Relaxed surfaces of Bi2Ge3Te6 (C2/m)

Miller indices refer to the conventional cell with roughly a = 15.2 Å, b = 4.3 Å, c = 22.7 Å, beta = 109.8°. A slab's termination, or an adsorbate's site, needn't be the most stable one. Unless it was free, the lattice is the bulk crystal's, which may come from another functional.

A (100) slab (8 Bi, 12 Ge and 24 Te atoms), relaxed in r2SCAN+D4:
44
Lattice="4.258 0 0 0 22.6389 0 0 0 30.6453" pbc="T T F"
Te 0 14.608 7.226
Ge 2.129 16.347 7.775
Te 0 18.998 8.579
Ge 2.129 20.701 9.355
Te 2.129 11.456 9.85
Te 0 0.619 9.89
Bi 0 13.494 10.048
Te 2.129 16.065 10.528
Bi 2.129 2.82 10.792
Ge 0 17.853 11.014
Te 0 5.041 11.341
Te 2.129 20.118 12.025
Ge 2.129 7.254 12.386
Bi 0 22.271 12.608
Te 0 9.056 12.873
Bi 2.129 11.653 13.165
Te 0 13.69 13.344
Te 2.129 1.914 13.513
Ge 0 4.381 13.991
Te 2.129 16.981 14.58
Te 2.129 6.125 14.819
Ge 0 18.763 15.002
Ge 0 8.918 15.643
Te 2.129 21.556 15.826
Te 2.129 10.7 16.065
Ge 0 0.662 16.655
Te 2.129 3.128 17.133
Te 0 13.991 17.302
Bi 2.129 16.028 17.481
Te 0 18.625 17.773
Bi 0 5.411 18.037
Ge 2.129 20.427 18.26
Te 2.129 7.564 18.621
Te 0 0.001 19.304
Ge 0 9.828 19.631
Bi 2.129 2.223 19.853
Te 2.129 11.616 20.117
Bi 0 14.187 20.598
Te 0 4.423 20.755
Te 2.129 16.226 20.796
Ge 2.129 6.98 21.29
Te 0 8.683 22.066
Ge 2.129 11.334 22.87
Te 0 13.073 23.419

A (001) slab (4 Bi, 6 Ge and 12 Te atoms), relaxed in r2SCAN+D4:
22
Lattice="4.258 0 0 2.129 7.6857 0 0 0 36.9255" pbc="T T F"
Te 2.128 3.068 7.525
Bi 4.257 1.724 8.951
Te 4.257 3.476 11.296
Te 4.257 7.621 11.382
Ge 2.127 2.301 12.722
Ge 2.127 6.508 12.868
Te 4.259 4.821 14.824
Te 4.258 0.67 14.855
Ge 4.259 7.094 16.299
Bi 2.13 3.458 16.62
Te 2.128 5.723 18.422
Te 4.259 1.963 18.504
Bi 4.257 4.228 20.305
Ge 2.128 0.591 20.627
Te 2.128 2.865 22.101
Te 2.129 7.016 22.07
Ge 4.26 1.177 24.057
Ge 4.26 5.385 24.203
Te 2.131 0.065 25.544
Te 2.131 4.21 25.629
Bi 2.13 5.961 27.974
Te 4.259 4.618 29.401

A (11-3) slab (12 Bi, 18 Ge and 36 Te atoms), relaxed in r2SCAN+D4 with the first 22 atoms held:
66
Lattice="7.9751 0 0 -2.5918 23.7495 0 0 0 25.2096" pbc="T T F"
Te 6.751 9.856 10.925
Ge 4.558 8.249 11.027
Te 2.458 21.914 11.141
Ge 4.919 23.19 11.282
Ge 4.618 12.237 11.573
Te 5.217 2.194 11.7
Te 2.777 10.298 11.943
Ge 3.375 0.255 12.07
Ge 0.482 13.051 12.36
Te 2.944 14.327 12.502
Ge 3.435 4.242 12.616
Te 1.242 2.635 12.718
Bi 1.286 17.208 13.054
Te 1.535 6.881 13.211
Te -1.045 15.214 13.299
Bi 7.33 4.991 13.453
Te 4.323 18.31 13.455
Bi -0.474 9.285 13.885
Te -0.058 19.715 13.883
Te 5.31 22.811 14.039
Te 5.321 7.395 14.127
Bi 2.979 20.818 14.284
Te -0.13 7.944 7.059
Te 3.626 20.097 7.494
Ge 5.713 6.374 7.679
Ge -2.318 21.851 7.887
Te 6.618 0.471 8.05
Te 4.04 8.493 8.275
Ge 6.066 10.341 8.295
Ge 2.199 22.225 8.375
Te 4.145 12.432 8.803
Ge 4.716 2.334 9.005
Te 2.571 0.704 9.131
Te 2.752 5.003 9.274
Ge 1.831 11.064 9.379
Bi 0.767 2.974 9.734
Bi 0.896 7.356 9.705
Te 0.176 13.24 9.705
Bi 2.834 15.313 9.694
Te 5.5 16.53 9.673
Te 1.153 17.788 10.17
Te 6.559 5.64 10.266
Bi 4.099 18.977 10.423
Te -1.569 21.078 10.407
Te 5.627 11.627 14.621
Te 4.012 0.192 15.043
Ge 6.738 1.183 15.134
Te 4.085 4.196 15.326
Ge 3.515 9.994 15.474
Ge 3.859 14.771 15.471
Ge 1.91 2.504 15.565
Te 2.145 12.336 15.812
Ge 2.248 6.435 15.855
Ge -0.465 14.848 15.866
Te 0.192 4.682 16.315
Te 1.769 16.209 16.353
Bi -0.075 18.905 16.695
Te 0.376 8.812 16.821
Bi -0.531 12.209 16.88
Bi 5.856 7.331 17.065
Te 5.611 16.157 17.096
Te 2.414 20.355 17.266
Te 0.494 1.098 17.546
Te -1.902 21.041 17.45
Bi 0.225 22.892 17.584
Te 4.321 9.567 17.993

A (11-7) slab (16 Bi, 24 Ge and 48 Te atoms), relaxed in r2SCAN+D4 with the first 33 atoms held:
88
Lattice="7.9751 0 0 0.8365 34.2419 0 0 0 24.8277" pbc="T T F"
Bi 5.228 21.259 10.654
Te 7.342 24.538 11.028
Te 7.237 18.799 11.084
Ge 1.148 22.295 11.086
Bi 5.571 4.001 11.162
Te 2.534 2.833 11.276
Te 6.915 1.382 11.497
Bi 3.878 0.214 11.61
Te 2.943 13.919 11.745
Ge 1.161 16.162 11.687
Te 3.048 19.658 11.688
Bi 5.057 17.198 12.118
Ge 8.047 29.332 12.42
Te 6.372 31.619 12.356
Te 6.944 14.756 12.472
Te 6.765 8.898 12.643
Ge 5.237 11.255 12.556
Te 2.383 32.763 12.692
Ge 3.911 30.407 12.779
Ge 1.101 12.329 12.915
Te 2.204 26.905 12.864
Te 2.776 10.043 12.98
Bi 4.091 24.463 13.217
Te 6.1 22.003 13.647
Ge 7.987 25.5 13.649
Te 6.205 27.743 13.591
Bi 4.434 7.206 13.725
Te 1.397 6.038 13.839
Te 5.778 4.586 14.06
Bi 2.741 3.418 14.173
Ge 8 19.367 14.25
Te 1.807 17.123 14.308
Te 1.911 22.863 14.251
Te 0.71 25.324 7.279
Te 1.494 3.646 7.585
Ge 2.517 23.328 7.6
Ge 3.346 5.485 7.735
Ge 7.549 5.56 7.756
Te 4.568 20.359 7.848
Te 4.807 26.284 7.846
Te 5.41 3.805 7.86
Bi 6.583 17.963 8.328
Ge 6.394 24.238 8.285
Te 0.697 21.372 8.508
Te 4.908 33.952 8.542
Bi 6.863 0.769 8.629
Te 0.626 15.547 8.652
Te 0.963 32.378 8.799
Te 4.35 16.341 9.049
Ge 2.408 19.157 8.95
Ge 2.425 12.675 9.242
Te 4.214 10.631 9.346
Bi 6.225 31.369 9.273
Bi 6.519 13.88 9.571
Ge 1.212 26.264 9.844
Te 7.519 28.416 9.777
Ge 6.32 8.052 10.098
Te 8.185 11.439 10.106
Te 3.586 29.598 10.121
Ge 2.352 9.044 10.301
Te 3.321 23.703 10.25
Ge 5.06 27.317 10.391
Te 7.922 5.876 10.453
Te 3.873 6.779 10.611
Ge 3.899 14.229 14.565
Te 4.424 0.622 14.711
Te 5.763 17.976 14.986
Ge 6.74 32.596 15.018
Te 0.473 1.778 15.081
Ge 7.849 15.502 15.101
Bi 3.822 20.471 15.078
Te 5.48 12.116 15.17
Ge 2.777 33.741 15.253
Te 0.966 30.279 15.374
Te 1.57 13.329 15.629
Bi 2.728 27.985 15.606
Bi 2.858 10.383 15.999
Te 4.943 30.979 16.035
Te 4.878 25.259 16.069
Ge 6.737 28.904 16.098
Ge 6.99 22.424 16.318
Te 8.146 9.234 16.526
Bi 1.503 6.696 16.682
Te 0.775 20.212 16.67
Te 4.243 7.831 16.768
Te 0.738 26.211 16.788
Bi 2.525 23.879 16.971
Te 4.889 21.307 17.617

A (31-3) slab (16 Bi, 24 Ge and 48 Te atoms), relaxed in r2SCAN+D4 with the first 42 atoms held:
88
Lattice="9.9932 0 0 -3.8827 21.9808 0 0 0 28.573" pbc="T T F"
Bi -1.695 11.955 11.481
Ge -3.004 18.714 11.604
Te 3.33 16.773 11.784
Te 4.38 20.664 11.757
Bi 5.85 0.612 12.083
Te 6.318 14.06 12.135
Te 3.339 2.591 12.314
Ge 1.204 18.502 12.403
Te -1.534 20.851 12.352
Ge 0.916 4.826 12.559
Ge 0.02 0.47 12.827
Te 8.58 6.425 13.035
Ge 5.842 8.775 12.984
Te 7.59 2.704 13.073
Bi 5.079 4.684 13.304
Te 0.728 13.216 13.252
Te 2.666 6.612 13.63
Te 3.716 10.504 13.602
Ge 0.057 8.563 13.783
Bi -1.251 15.322 13.906
Te 7.807 10.21 14.321
Te 6.511 17.823 14.252
Bi 5.576 12.711 14.667
Ge 4.268 19.47 14.79
Te 1.659 21.421 14.943
Te 0.609 17.529 14.971
Bi 3.128 1.369 15.269
Te 3.597 14.817 15.321
Te 0.618 3.348 15.5
Te 5.738 21.608 15.538
Ge -1.517 19.258 15.589
Ge 8.188 5.582 15.746
Ge 7.291 1.227 16.014
Te 5.859 7.182 16.221
Ge 3.121 9.531 16.17
Te 4.869 3.461 16.259
Te -1.993 13.973 16.438
Bi 2.358 5.44 16.49
Te -0.055 7.369 16.816
Te 0.995 11.261 16.789
Ge 7.329 9.319 16.969
Bi 6.02 16.078 17.092
Te -0.304 9.287 7.61
Bi 0.887 11.894 7.594
Te 1.923 16.271 7.894
Ge -0.124 17.958 8.549
Te -2.761 19.766 8.506
Te -1.122 13.503 8.993
Bi 4.939 21.61 9.013
Te 6.191 1.772 9.213
Te 1.335 20.116 9.306
Ge 3.35 18.017 9.354
Te 3.001 12.196 9.562
Ge -1.114 21.512 9.67
Te 0.43 1.903 9.76
Ge 3.615 3.88 9.766
Ge -1.32 8.157 9.849
Te 1.396 5.66 9.941
Bi 8.036 3.692 10.287
Te 6.442 9.738 10.449
Te 5.434 5.739 10.504
Bi 1.472 14.511 10.541
Ge 2.783 7.735 11.003
Te -0.77 17.043 11.11
Te 0.6 9.447 11.289
Te 3.725 18.586 17.284
Te 5.095 10.99 17.463
Ge 1.542 20.299 17.57
Bi 2.853 13.522 18.032
Te 2.774 0.314 18.069
Te -2.117 18.295 18.124
Bi 0.172 2.36 18.286
Te 6.812 0.393 18.632
Ge 5.645 19.876 18.724
Ge 4.593 2.172 18.807
Te 7.777 4.149 18.813
Ge 5.44 6.522 18.903
Te 1.324 15.837 19.011
Ge 0.975 10.016 19.219
Te 2.99 7.917 19.267
Te 2.017 4.281 19.36
Bi -0.614 6.423 19.56
Te 5.448 14.53 19.58
Ge 4.45 10.075 20.024
Te 7.087 8.267 20.067
Te 2.402 11.762 20.679
Bi 3.439 16.14 20.979
Te 4.629 18.747 20.963

A (31-5) slab (16 Bi, 24 Ge and 48 Te atoms), relaxed in r2SCAN+D4 with the first 40 atoms held:
88
Lattice="9.9932 0 0 0.6675 24.3428 0 0 0 25.7381" pbc="T T F"
Ge 0.916 7.542 10.731
Bi 5.576 15.704 10.701
Te 8.58 9.21 10.772
Te 3.597 17.908 10.781
Ge 10.05 11.469 10.934
Te 7.807 13.199 11.022
Te 3.339 5.321 11.079
Te 2.666 9.546 11.296
Bi 5.85 3.351 11.375
Bi 5.079 7.599 11.487
Te 8.263 1.404 11.565
Te 7.59 5.629 11.782
Te 3.79 22.093 11.839
Ge 1.547 23.824 11.927
Te 2.349 1.74 12.089
Ge 10.013 3.408 12.13
Te 8 17.385 12.08
Bi 6.02 19.588 12.16
Te 7.881 21.998 12.61
Ge 5.754 23.829 12.754
Ge 3.121 13.028 12.984
Te 0.995 14.859 13.128
Ge 8.188 9.106 13.608
Te 5.859 10.774 13.649
Bi 2.855 17.268 13.578
Te 0.875 19.472 13.658
Ge 7.329 13.033 13.811
Te 5.085 14.764 13.899
Te 0.618 6.885 13.956
Te 9.938 11.11 14.173
Bi 3.128 4.915 14.252
Te 5.542 2.968 14.442
Bi 2.358 9.164 14.364
Te 4.869 7.193 14.659
Te 1.069 23.658 14.716
Ge 8.151 1.045 14.804
Te 9.621 3.304 14.967
Ge 7.291 4.973 15.007
Te 5.279 18.949 14.957
Bi 3.299 21.153 15.037
Te 6.493 11.559 7.637
Ge 8.462 9.827 7.917
Te 6.372 16.191 7.917
Te 1.398 7.541 8.007
Te 0.611 11.538 8.211
Bi 8.555 14.317 8.196
Te 6.144 3.707 8.31
Ge 3.648 5.741 8.296
Te 5.382 7.806 8.502
Ge 2.8 9.812 8.473
Bi 8.811 1.474 8.678
Te 1.773 24.025 8.749
Bi 8.041 5.8 8.836
Te 0.374 3.924 8.905
Te 6.519 20.568 8.972
Te 0.75 15.976 9.061
Ge 4.482 22.333 9.154
Ge 2.834 1.687 9.306
Te 5.142 0.286 9.362
Bi 8.851 18.204 9.361
Te 0.579 20.495 9.879
Ge 8.486 22.219 9.921
Te 3.694 13.278 10.248
Ge 5.758 11.468 10.267
Ge 2.45 1.046 15.471
Te 5.181 23.579 15.49
Ge 10.382 14.638 15.817
Te 8.296 16.362 15.859
Ge 5.374 10.828 16.432
Te 3.066 12.228 16.376
Bi 10.017 18.653 16.377
Ge 4.393 14.524 16.584
Te 8.125 20.881 16.677
Te 7.833 8.59 16.834
Te 2.357 16.289 16.766
Bi 10.16 6.714 16.902
Te 7.103 12.832 16.989
Bi 9.39 11.04 17.06
Te 2.826 4.708 17.237
Ge 5.407 2.702 17.265
Ge 4.56 6.773 17.442
Te 2.064 8.808 17.428
Te 7.596 0.976 17.527
Bi 10.314 22.539 17.543
Te 6.81 4.973 17.731
Ge 9.739 2.688 17.821
Te 2.503 20.666 17.821
Te 1.715 0.955 18.101

A (11-4) slab (16 Bi, 24 Ge and 48 Te atoms), relaxed in r2SCAN+D4 with the first 33 atoms held:
88
Lattice="7.9751 0 0 -3.7285 25.8 0 0 0 28.0968" pbc="T T F"
Te 1.049 6.888 11.555
Te 0.756 2.616 11.675
Ge 6.832 5.312 11.886
Ge -1.083 9.337 11.855
Te 5.05 7.471 12.499
Ge 2.756 10.256 12.518
Te 5.217 11.539 12.475
Bi 3.559 14.468 12.609
Te -1.379 15.617 12.849
Te -0.392 20.155 12.781
Te 1.228 12.531 13.138
Te 2.215 17.069 13.07
Bi 5.252 18.218 13.31
Te 3.594 21.147 13.444
Ge -1.919 22.43 13.401
Te 3.762 25.215 13.42
Ge 5.708 1.574 14.033
Ge 1.92 23.349 14.064
Te 3.809 4.27 14.244
Te 3.516 -0.002 14.364
Bi 1.8 6.747 14.567
Bi 1.629 2.435 14.754
Te -0.087 9.183 14.957
Te -0.381 4.911 15.077
Ge 5.695 7.607 15.288
Ge 5.755 11.632 15.257
Te 3.913 9.766 15.901
Ge 1.619 12.551 15.92
Te 4.081 13.834 15.877
Bi 2.423 16.764 16.01
Te -1.529 22.451 16.183
Te -2.516 17.913 16.25
Te 1.079 19.364 16.472
Ge 3.943 22.945 7.381
Te 2.415 25.189 7.405
Te 2.132 20.945 7.619
Bi 4.168 1.887 8.013
Te 2.167 4.229 8.173
Te 1.912 0.149 8.289
Bi -0.317 22.185 8.618
Ge 0.192 2.492 8.883
Ge 0.123 6.949 8.883
Te 6.422 9.125 9.089
Te 6.244 5.023 9.198
Te -0.174 13.416 9.279
Bi 5.143 12.284 9.466
Te 0.817 17.922 9.472
Te 3.479 14.663 9.64
Ge 4.052 7.931 9.755
Te 2.496 10.106 9.806
Te 4.79 18.836 9.836
Bi -1.437 15.975 9.925
Te -3.28 22.884 10.073
Ge 2.927 25.079 10.103
Ge -0.785 19.846 10.163
Ge 2.97 20.767 10.471
Te 4.824 1.833 10.876
Te 0.89 23.411 10.986
Bi 2.996 4.437 11.144
Bi -1.141 25.685 11.359
Te 0.077 14.788 16.336
Bi 4.072 20.496 16.649
Ge -3.082 24.719 16.605
Te 6.4 1.813 16.803
Te 2.404 23.476 16.891
Ge 4.433 0.024 17.539
Ge 4.269 4.314 17.506
Te 2.521 6.602 17.609
Te 2.324 2.403 17.768
Bi 0.414 9.515 17.888
Bi 0.04 5.064 18.039
Te -1.383 11.724 18.331
Te 6.376 7.446 18.479
Ge 4.436 10.104 18.631
Ge 4.291 13.929 18.676
Ge 0.336 14.899 19.129
Te 2.582 11.957 19.239
Te 2.812 16.094 19.228
Te -2.689 24.894 19.312
Ge 7.478 1.269 19.41
Bi 1.025 18.925 19.411
Te -1.199 17.091 19.642
Te 4.252 20.26 19.587
Bi 2.617 22.64 19.816
Te -0.063 21.571 20.041
Te 5.073 4.328 20.094
Te 5.095 0.099 20.205
Ge 3.449 2.284 20.351

A (201) slab (8 Bi, 12 Ge and 24 Te atoms), relaxed in r2SCAN+D4 with the first 22 atoms held:
44
Lattice="4.258 0 0 2.129 26.1867 0 0 0 24.4054" pbc="T T F"
Te 4.258 11.665 10.026
Ge 2.129 13.534 10.11
Te 4.258 15.992 10.361
Bi 2.129 18.253 10.439
Bi 2.129 9.09 10.461
Ge 2.129 23.171 10.486
Te 4.258 20.645 10.58
Te 2.129 3.633 10.74
Te 4.258 25.079 10.68
Ge 4.258 1.802 10.816
Te 4.258 7.076 10.899
Te 2.129 10.24 13.507
Ge 2.129 15.514 13.589
Te 4.258 13.683 13.665
Te 4.258 18.424 13.726
Te 4.258 22.858 13.826
Bi 4.258 8.226 13.944
Ge 2.129 20.332 13.919
Te 2.129 1.324 14.044
Bi 2.129 25.25 13.966
Ge 4.258 3.782 14.295
Te 2.129 5.651 14.379
Te 4.257 5.854 7.253
Ge 4.258 11.094 7.324
Te 2.13 9.275 7.391
Te 2.129 13.946 7.445
Te 2.13 18.428 7.545
Ge 4.257 15.802 7.65
Bi 4.258 20.79 7.723
Bi 2.13 3.959 7.754
Te 2.129 23.072 7.756
Ge 4.259 25.546 8.046
Te 4.258 1.207 8.11
Te 2.129 16.109 16.296
Ge 4.257 17.956 16.359
Te 2.129 20.431 16.649
Bi 4.258 13.357 16.651
Bi 4.258 22.713 16.683
Ge 2.13 1.514 16.756
Te 2.128 25.075 16.861
Te 4.258 3.37 16.96
Te 4.257 8.041 17.014
Ge 2.129 6.222 17.082
Te 2.13 11.462 17.153

A (51-5) slab (20 Bi, 30 Ge and 60 Te atoms), relaxed in r2SCAN+D4 with the first 52 atoms held:
110
Lattice="13.1297 0 0 4.6508 22.3352 0 0 0 28.8965" pbc="T T F"
Bi 9.976 0.126 11.698
Te 6.172 5.952 12.037
Ge 9.28 8.302 12.027
Te 6.971 9.902 12.003
Te 16.355 16.746 12.12
Ge 14.046 18.347 12.097
Te 17.154 20.697 12.086
Bi 8.699 4.187 12.426
Ge 6.701 18.934 12.69
Te 9.099 17.427 12.814
Te 11.301 2.385 12.933
Te 12.054 6.161 12.886
Ge 1.388 4.711 13.088
Te 13.684 13.09 13.156
Bi 11.487 15.078 13.178
Bi 8.387 12.289 13.332
Ge 0.705 0.321 13.422
Te 6.19 14.277 13.354
Te 3.923 2.647 13.577
Te 7.819 21.207 13.624
Te 10.775 9.94 13.696
Ge 13.173 8.434 13.82
Bi 6.524 0.845 14.084
Te 2.72 6.671 14.424
Ge 5.828 9.02 14.413
Te 3.519 10.621 14.39
Te 12.903 17.465 14.507
Ge 10.594 19.066 14.483
Te 13.702 21.416 14.473
Bi 5.247 4.906 14.812
Ge 16.378 19.653 15.077
Te 5.646 18.146 15.201
Te 7.848 3.104 15.32
Te 8.602 6.88 15.273
Ge 11.065 5.43 15.474
Te 10.232 13.809 15.543
Bi 8.035 15.797 15.564
Bi 4.935 13.008 15.719
Te 15.867 14.996 15.74
Ge 10.383 1.04 15.809
Te 13.6 3.366 15.964
Te 17.497 21.925 16.01
Te 7.323 10.659 16.082
Ge 9.721 9.152 16.206
Bi 3.072 1.563 16.471
Te 12.397 7.389 16.81
Ge 2.375 9.739 16.8
Te 13.196 11.34 16.776
Te 9.45 18.184 16.893
Ge 7.142 19.785 16.87
Te 10.25 22.134 16.859
Bi 1.795 5.625 17.199
Te 13.77 8.108 7.466
Ge 2.79 6.635 7.891
Te 5.768 4.495 8.201
Te 13.093 12.681 8.575
Ge 8.241 3.015 8.675
Te 10.843 1.084 8.846
Te 4.588 8.411 8.983
Bi 15.376 10.938 8.965
Ge 6.801 6.654 9.376
Bi 5.275 21.533 9.518
Te 10.375 9.164 9.65
Te 9.628 5.09 9.661
Te 7.617 19.818 9.708
Ge 12.603 7.556 9.832
Bi 12.28 3.149 10.208
Te 2.287 5.395 10.441
Te 1.764 1.619 10.507
Te 4.023 12.546 10.549
Te 12.557 16.763 10.452
Ge 10.341 18.326 10.482
Ge 4.738 3.963 10.701
Te 9.612 13.546 10.944
Bi 14.986 14.509 10.884
Bi 11.804 11.598 10.974
Te 7.354 1.943 11.147
Ge 8.874 21.787 11.078
Te 14.269 9.285 11.311
Ge 3.491 7.711 11.392
Te 11.334 20.613 11.408
Te 5.087 7.473 17.489
Ge 12.931 20.375 17.504
Te 15.282 18.801 17.585
Te 4.417 3.808 17.75
Ge 7.547 6.299 17.819
Bi 4.618 16.488 17.922
Bi 14.566 13.577 18.013
Te 6.809 14.54 17.953
Ge 7.033 1.788 18.196
Te 12.399 15.54 18.347
Te 10.006 4.132 18.39
Ge 6.08 9.76 18.415
Te 3.864 11.323 18.445
Te 9.484 0.356 18.455
Bi 12.621 2.602 18.688
Ge 16.948 20.53 19.064
Te 2.143 0.661 19.235
Te 8.805 8.269 19.188
Te 6.046 18.922 19.247
Bi 11.147 6.553 19.379
Ge 9.621 21.432 19.52
Bi 14.175 17.148 19.931
Te 11.834 19.675 19.913
Te 14.057 4.667 20.051
Ge 3.53 2.736 20.222
Te 3.329 15.406 20.321
Te 6.003 1.256 20.695
Ge 13.632 21.451 21.006
Te 15.782 19.978 21.431

A (51-6) slab (20 Bi, 30 Ge and 60 Te atoms), relaxed in r2SCAN+D4 with the first 46 atoms held:
110
Lattice="13.1297 0 0 1.1985 23.1773 0 0 0 27.6709" pbc="T T F"
Ge 13.173 9.307 11.488
Ge 3.248 20.596 11.583
Te 3.923 3.526 11.842
Te 3.519 11.542 11.83
Ge 0.705 1.197 11.928
Te 5.646 19.11 11.862
Ge 5.828 9.952 12.018
Te 2.72 7.616 12.27
Te 4.367 22.953 12.278
Bi 6.524 1.786 12.533
Bi 8.035 16.811 12.465
Te 10.232 14.832 12.648
Te 2.738 16.032 12.723
Bi 5.247 5.901 12.838
Bi 4.935 14.052 12.906
Te 9.051 0.071 13.101
Te 8.602 7.911 13.093
Ge 11.065 6.489 13.443
Ge 7.142 20.912 13.353
Te 7.848 4.16 13.529
Te 7.323 11.754 13.509
Te 9.45 19.322 13.541
Ge 9.721 10.268 13.788
Ge 12.926 21.557 13.883
Te 0.47 4.487 14.142
Te 13.196 12.503 14.13
Ge 10.383 2.158 14.228
Te 2.194 20.071 14.162
Ge 2.375 10.913 14.318
Te 12.846 0.736 14.578
Te 12.397 8.576 14.57
Bi 3.072 2.746 14.832
Bi 4.582 17.772 14.765
Te 6.78 15.792 14.948
Te 12.415 16.993 15.022
Bi 1.795 6.861 15.138
Bi 1.482 15.013 15.206
Te 5.599 1.032 15.401
Te 5.15 8.872 15.393
Ge 7.613 7.45 15.743
Ge 3.689 21.873 15.653
Te 4.396 5.121 15.829
Te 3.871 12.714 15.809
Te 5.998 20.283 15.841
Ge 6.269 11.229 16.088
Ge 9.474 22.517 16.183
Te 10.762 1.273 7.25
Te 10.197 9.476 7.44
Te 9.665 5.509 7.642
Ge 11.722 7.372 7.864
Te 9.719 13.991 8.156
Bi 1.763 22.813 8.239
Bi 12.093 3.549 8.347
Te 2.372 5.973 8.567
Te 4.144 21.136 8.574
Bi 11.999 12.261 8.792
Te 1.699 2.143 8.955
Te 0.983 9.651 8.958
Ge 4.584 4.404 9.196
Ge 6.902 19.719 9.438
Te 7.353 2.523 9.614
Ge 3.229 8.39 9.583
Te 6.83 10.634 9.576
Te 9.113 18.118 9.594
Ge 4.231 0.069 9.683
Ge 8.975 8.929 9.768
Te 6.09 6.539 9.975
Bi 9.798 0.662 10.075
Te 7.894 22.073 10.165
Te 13.722 14.003 10.272
Bi 11.587 16.042 10.303
Bi 8.706 5.005 10.365
Te 6.151 15.047 10.406
Bi 8.389 13.161 10.604
Te 12.023 6.918 10.764
Te 13.656 22.224 10.895
Te 11.217 3.061 11.133
Ge 1.349 5.523 11.069
Te 10.711 10.688 11.126
Ge 10.589 19.878 11.082
Te 12.868 18.406 11.405
Ge 7.023 3.169 16.44
Te 9.898 13.361 16.373
Te 10.077 5.552 16.475
Te 11.804 20.957 16.499
Ge 12.133 11.872 16.583
Te 8.829 9.574 16.839
Te 9.443 1.743 16.919
Bi 12.616 3.852 16.874
Bi 1.183 18.724 17.043
Bi 11.326 8.029 17.248
Te 3.352 16.767 17.274
Bi 11.171 15.782 17.434
Te 2.099 2.121 17.628
Te 8.983 17.715 17.572
Ge 3.88 8.056 17.667
Te 1.886 9.696 17.816
Ge 13.461 22.84 17.777
Te 0.841 6.132 18.01
Ge 4.967 0.525 18.104
Te 13.664 13.52 18.143
Te 2.574 21.263 18.118
Ge 2.847 12.194 18.3
Ge 3.598 4.235 18.433
Te 8.371 22.079 18.697
Bi 10.725 19.541 18.984
Te 5.921 2.854 19.056
Te 13.017 17.861 19.538
Ge 8.934 0.795 19.601
Te 12.281 22.543 20.188

A (11-2) slab (12 Bi, 18 Ge and 36 Te atoms), relaxed in r2SCAN+D4 with the first 22 atoms held:
66
Lattice="7.9751 0 0 -1.4551 22.2736 0 0 0 25.7102" pbc="T T F"
Te 4.489 12.367 11.212
Te 3.197 19.138 11.17
Ge 5.39 20.739 11.336
Ge 0.053 6.523 11.634
Te 6.187 4.549 11.677
Bi -0.449 13.388 11.791
Te 1.881 15.395 11.88
Bi 1.31 21.339 12.286
Te 4.946 0.969 12.361
Ge 3.893 7.195 12.546
Te 5.868 16.137 12.814
Te 6.354 8.43 12.896
Ge 0.354 17.372 13.165
Te 0.756 1.325 13.349
Bi 2.936 3.228 13.424
Te 2.365 9.173 13.83
Bi 4.696 11.179 13.919
Te 6.035 20.018 14.033
Ge 4.193 18.044 14.076
Ge 6.832 3.828 14.374
Te 1.049 5.429 14.54
Te -0.242 12.2 14.498
Te 4.716 18.018 7.231
Te 5.684 10.984 7.269
Te 7.345 3.26 7.701
Bi 0.178 12.265 7.774
Ge 6.604 19.869 7.814
Ge 1.175 5.163 8.023
Te 3.152 14.535 8.207
Te 4.606 21.856 8.243
Bi 2.543 19.778 8.411
Te -0.745 15.008 8.506
Te -0.412 7.231 8.964
Ge 5.256 5.809 9.183
Ge 1.503 16.317 9.318
Ge 4.875 16.221 9.392
Te 2.107 0.041 9.453
Bi 4.354 1.869 9.633
Te 3.592 7.852 9.863
Bi 5.846 9.957 10.089
Ge -0.006 2.633 10.227
Te -0.767 19.024 10.326
Te 0.831 11.079 10.383
Te 2.248 4.217 10.474
Te 1.998 20.35 15.237
Te 3.416 13.488 15.327
Te 5.013 5.543 15.384
Ge 4.253 21.934 15.484
Bi 6.376 14.61 15.621
Te 0.655 16.715 15.848
Bi 1.348 0.425 16.077
Te 3.594 2.252 16.257
Ge 7.346 8.346 16.318
Ge 2.743 8.25 16.392
Ge -1.01 18.758 16.527
Te 4.659 17.336 16.747
Te 4.992 9.559 17.204
Bi 1.704 4.789 17.299
Te 7.616 2.711 17.467
Te 1.095 10.032 17.503
Ge 3.072 19.404 17.688
Ge 5.618 4.698 17.896
Bi 4.069 12.302 17.937
Te 4.877 21.307 18.01
Te 6.537 13.583 18.441
Te 7.506 6.55 18.479
